Relaxed structures from a DFT study of the aqueous cleavage of the Al-Sb bond of Al(OH)2(H2O)-SbH2 (a cluster model of AlSb) by acid hydrolysis with H3O⁺; 3 further explicit waters, hydrolysis

They can include metastable forms and fragments. Learned potentials proposed many of the starting structures.

The reactants' complex (1 Al, 15 H, 7 O and 1 Sb atoms, charge +1, singlet), relaxed in B3LYP-D4 in a continuum of water:
24
pbc="F F F"
O -1.443 -1.064 0.551
Al 0.268 -0.802 0.821
O 0.336 0.709 1.885
O 0.907 -0.191 -0.776
Sb 1.769 -2.721 1.869
O -1.333 2.566 1.464
O 2.369 -1.899 -2.103
O -0.571 1.332 -2.236
O -2.598 1.132 -0.438
H -1.95 -1.504 1.248
H 1.192 1.078 2.157
H 0.356 0.425 -1.377
H 1.482 -0.803 -1.338
H 3.212 -1.843 1.535
H 1.88 -3.547 0.36
H -1.89 2.744 2.238
H 2.492 -2.59 -1.428
H -1.932 2.153 0.789
H 3.266 -1.585 -2.303
H -0.339 1.492 1.748
H -1.391 1.368 -1.682
H -0.243 2.244 -2.277
H -2.296 0.251 -0.078
H -3.545 1.055 -0.627

The products' complex (1 Al, 15 H, 7 O and 1 Sb atoms, charge +1, singlet), relaxed in B3LYP-D4 in a continuum of water:
24
pbc="F F F"
O -0.176 -1.002 1.246
Al 1.231 -0.141 0.457
O 0.543 1.314 -0.407
O 2.228 0.34 1.774
Sb -0.849 2.134 3.133
O -0.854 0.945 -2.474
O 1.783 -1.131 -0.858
O -1.756 -2.285 -0.254
O -0.296 -1.697 -2.456
H -0.672 -0.528 1.941
H -0.034 1.208 -1.272
H -1.772 -3.235 -0.056
H 2.988 0.915 1.616
H -0.424 3.176 1.832
H -1.974 3.28 3.743
H -0.711 -0.024 -2.635
H 0.182 2.046 0.123
H -1.312 -2.2 -1.137
H 2.352 -1.889 -0.663
H 0.56 -1.581 -1.958
H -0.848 -1.549 0.667
H 0.412 2.765 4.112
H -0.496 1.399 -3.253
H -0.105 -2.258 -3.223

An intermediate (1 Al, 15 H, 7 O and 1 Sb atoms, charge +1, singlet), relaxed in B3LYP-D4 in a continuum of water:
24
pbc="F F F"
O -0.007 2.231 -0.28
Al 1.213 1.222 0.574
O 2.638 2.151 0.742
O 1.267 -0.311 -0.359
Sb -2.479 -0.885 2.179
O -1.81 0.993 -1.455
O 0.135 -0.508 -2.726
O 0.488 0.645 2.126
O 0.787 -2.478 0.892
H 0.195 3.101 -0.661
H 3.403 1.8 1.218
H 0.887 -0.374 -1.289
H 1.094 -1.207 0.117
H -1.906 -2.484 1.832
H -2.888 -0.672 0.508
H -1.266 0.388 -2.012
H -2.201 0.42 -0.765
H -0.813 1.764 -0.797
H -0.016 -1.423 -3.016
H 0.583 -0.071 -3.468
H 0.541 1.186 2.933
H -0.461 0.135 2.129
H -0.118 -2.356 1.25
H 0.735 -3.268 0.329
